Relaxed crystal structures

TlInSeS (P63mc), relaxed in r2SCAN+rVV10:
{"group": "P6_3mc", "cell": {"a": 3.922, "c": 15.1}, "sites": [["In", "2a", 0, 0, 0], ["Tl", "2b", "1/3", "2/3", 0.7421], ["S", "2b", "1/3", "2/3", 0.0937], ["Se", "2b", "1/3", "2/3", 0.397]]}

NaTlIn2Se4 (P-6m2), relaxed in r2SCAN+rVV10:
{"group": "P-6m2", "cell": {"a": 3.98, "c": 14.771}, "sites": [["Tl", "1e", "2/3", "1/3", 0], ["Na", "1d", "1/3", "2/3", 0.5], ["In", "2g", 0, 0, 0.2602], ["Se", "2h", "1/3", "2/3", 0.1561], ["Se", "2i", "2/3", "1/3", 0.3648]]}

Tl3InS4 (P-3m1), relaxed in r2SCAN+rVV10:
{"group": "P-3m1", "cell": {"a": 3.891, "c": 14.768}, "sites": [["In", "1a", 0, 0, 0], ["Tl", "1b", 0, 0, 0.5], ["Tl", "2d", "1/3", "2/3", 0.7513], ["S", "2d", "1/3", "2/3", 0.0964], ["S", "2d", "1/3", "2/3", 0.3968]]}
